Relaxed surfaces of YF3 (P-3c1)

Miller indices refer to the conventional cell with roughly a = 6.8 Å, c = 7.0 Å. A slab's termination, or an adsorbate's site, needn't be the most stable one. Unless it was free, the lattice is the bulk crystal's, which may come from another functional.

A (11-20) slab (72 F and 24 Y atoms), relaxed in r2SCAN:
96
Lattice="6.9507 0 0 0 11.7175 0 0 0 28.8302" pbc="T T F"
F 1.825 3.949 7.605
F 1.651 7.769 7.605
F 1.738 0 7.82
F 3.97 2.342 8.518
F 6.456 9.375 8.518
F 3.922 5.338 8.661
F 6.504 6.379 8.661
F 6.454 1.466 8.813
Y 1.728 2.044 8.817
Y 1.738 5.859 8.76
Y 1.747 9.673 8.817
F 3.972 10.252 8.813
F 0.216 3.996 9.435
F 3.259 7.721 9.435
Y 5.213 0 9.934
Y 5.014 3.862 9.856
Y 5.411 7.855 9.856
F 2.937 0.54 10.095
F 0.538 11.177 10.095
F 2.698 3.673 10.226
F 0.777 8.044 10.226
F 1.073 1.948 11.005
F 4.88 1.946 10.985
F 1.738 5.859 11.029
F 5.213 5.859 10.956
F 2.402 9.77 11.005
F 5.546 9.772 10.985
F 6.34 3.743 11.896
F 4.086 7.975 11.896
Y 1.738 0 12.022
F 6.387 0.306 12.202
Y 1.638 3.812 12.247
Y 1.838 7.906 12.247
F 4.039 11.412 12.202
F 3.965 4.086 12.413
F 6.461 7.631 12.413
F 2.867 1.863 12.822
F 0.608 9.855 12.822
Y 5.164 1.983 13.225
Y 5.262 9.735 13.225
Y 5.213 5.859 13.31
F 0.546 5.482 13.361
F 2.929 6.235 13.361
F 0.478 2.177 13.647
F 2.997 9.54 13.647
F 1.738 0 14.349
F 2.14 3.887 14.446
F 5.615 3.887 14.385
F 1.335 7.83 14.446
F 4.811 7.83 14.385
F 5.213 0 14.481
F 3.954 2.177 15.184
F 6.472 9.54 15.184
F 4.021 5.482 15.469
Y 1.738 5.859 15.52
F 6.405 6.235 15.469
Y 1.688 1.983 15.606
Y 1.787 9.735 15.606
F 6.343 1.863 16.008
F 4.083 9.855 16.008
F 0.49 4.086 16.417
F 2.986 7.631 16.417
F 2.912 0.306 16.629
Y 5.113 3.812 16.584
Y 5.313 7.906 16.584
F 0.564 11.412 16.629
Y 5.213 0 16.808
F 2.864 3.743 16.934
F 0.611 7.975 16.934
F 1.405 1.946 17.845
F 4.548 1.948 17.825
F 5.213 5.859 17.801
F 2.07 9.772 17.845
F 5.878 9.77 17.825
F 1.738 5.859 17.874
F 6.173 3.673 18.604
F 4.253 8.044 18.604
F 6.413 0.54 18.735
F 4.013 11.177 18.735
Y 1.738 0 18.896
Y 1.539 3.862 18.974
Y 1.936 7.855 18.974
F 3.691 3.996 19.395
F 6.735 7.721 19.395
F 2.979 1.466 20.018
Y 5.204 2.044 20.014
Y 5.222 9.673 20.014
F 0.497 10.252 20.018
Y 5.213 5.859 20.07
F 0.446 5.338 20.169
F 3.029 6.379 20.169
F 0.494 2.342 20.312
F 2.981 9.375 20.312
F 5.213 0 21.01
F 5.3 3.949 21.225
F 5.126 7.769 21.225

A (10-10) slab (36 F and 12 Y atoms), relaxed in r2SCAN:
48
Lattice="6.7651 0 0 0 6.9507 0 0 0 25.5434" pbc="T T F"
F 2.692 3.286 7.159
F 4.073 6.762 7.159
F 6.436 2.139 7.797
F 0.329 5.614 7.797
Y 4.29 1.885 8.004
Y 2.475 5.361 8.004
F 2.094 0.737 8.158
F 4.671 4.212 8.158
F 5.511 0.48 9.409
F 1.254 3.955 9.409
Y 0.868 1.76 9.702
Y 5.897 5.235 9.702
F 3.306 1.964 9.942
F 3.459 5.439 9.942
F 5.67 2.944 10.18
F 1.096 6.42 10.18
F 6.731 1.255 11.722
F 1.809 2.899 11.673
F 0.034 4.73 11.722
F 4.957 6.375 11.673
Y 4.538 1.72 11.95
Y 2.227 5.196 11.95
F 2.608 0.521 12.08
F 4.157 3.996 12.08
F 5.991 2.955 13.464
F 0.775 6.43 13.464
Y 1.156 1.755 13.593
Y 5.609 5.23 13.593
F 3.349 2.221 13.821
F 3.416 5.696 13.821
F 5.191 0.576 13.871
F 1.574 4.051 13.871
F 2.287 0.531 15.364
F 4.478 4.006 15.364
F 6.688 1.511 15.601
F 0.077 4.987 15.601
Y 4.251 1.715 15.841
Y 2.515 5.191 15.841
F 2.129 2.996 16.134
F 4.636 6.471 16.134
F 5.477 2.738 17.385
F 1.288 6.214 17.385
Y 0.908 1.59 17.539
Y 5.858 5.065 17.539
F 3.054 1.337 17.747
F 3.711 4.812 17.747
F 6.074 0.189 18.385
F 0.691 3.664 18.385
